Relaxed structures: MgVI4

In MgVI4, every V atom was replaced by Nb or Ta. Each began in the structure of MgVI4, and the atoms and the lattice relaxed within its symmetry.

MgNbI4 (R-3m), unstable to distortion according to a learned potential, relaxed in rVV10:
{"group": "R-3m", "cell": {"a": 3.991, "c": 42.076}, "sites": [["I", "6c", 0, 0, 0.2095], ["I", "6c", 0, 0, 0.3752], ["Mg", "3a", 0, 0, 0], ["Nb", "3b", 0, 0, 0.5]]}

MgNbI4 (R-3m), unstable to distortion according to a learned potential, relaxed in HSE06+D3(BJ):
{"group": "R-3m", "cell": {"a": 3.833, "c": 41.057}, "sites": [["I", "6c", 0, 0, 0.2101], ["I", "6c", 0, 0, 0.3759], ["Mg", "3a", 0, 0, 0], ["Nb", "3b", 0, 0, 0.5]]}

MgTaI4 (R-3m), unstable to distortion according to a learned potential, relaxed in rVV10:
{"group": "R-3m", "cell": {"a": 3.975, "c": 41.968}, "sites": [["I", "6c", 0, 0, 0.209], ["I", "6c", 0, 0, 0.3754], ["Mg", "3a", 0, 0, 0], ["Ta", "3b", 0, 0, 0.5]]}

MgTaI4 (R-3m), unstable to distortion according to a learned potential, relaxed in HSE06+D3(BJ):
{"group": "R-3m", "cell": {"a": 3.805, "c": 41.136}, "sites": [["I", "6c", 0, 0, 0.21], ["I", "6c", 0, 0, 0.3761], ["Mg", "3a", 0, 0, 0], ["Ta", "3b", 0, 0, 0.5]]}

MgNbI4 (R-3m), held on the lattice of MgVI4, relaxed in r2SCAN+D3(BJ):
{"group": "R-3m", "cell": {"a": 4.116, "c": 40.942}, "sites": [["I", "6c", 0, 0, 0.2075], ["I", "6c", 0, 0, 0.3743], ["Mg", "3a", 0, 0, 0], ["Nb", "3b", 0, 0, 0.5]]}

MgNbI4 (R-3m), held on the lattice of MgVI4, relaxed in rVV10:
{"group": "R-3m", "cell": {"a": 4.155, "c": 40.364}, "sites": [["I", "6c", 0, 0, 0.2089], ["I", "6c", 0, 0, 0.3754], ["Mg", "3a", 0, 0, 0], ["Nb", "3b", 0, 0, 0.5]]}

MgNbI4 (R-3m), held on the lattice of MgVI4, relaxed in HSE06+D3(BJ):
{"group": "R-3m", "cell": {"a": 4.052, "c": 39.647}, "sites": [["I", "6c", 0, 0, 0.2086], ["I", "6c", 0, 0, 0.3755], ["Mg", "3a", 0, 0, 0], ["Nb", "3b", 0, 0, 0.5]]}
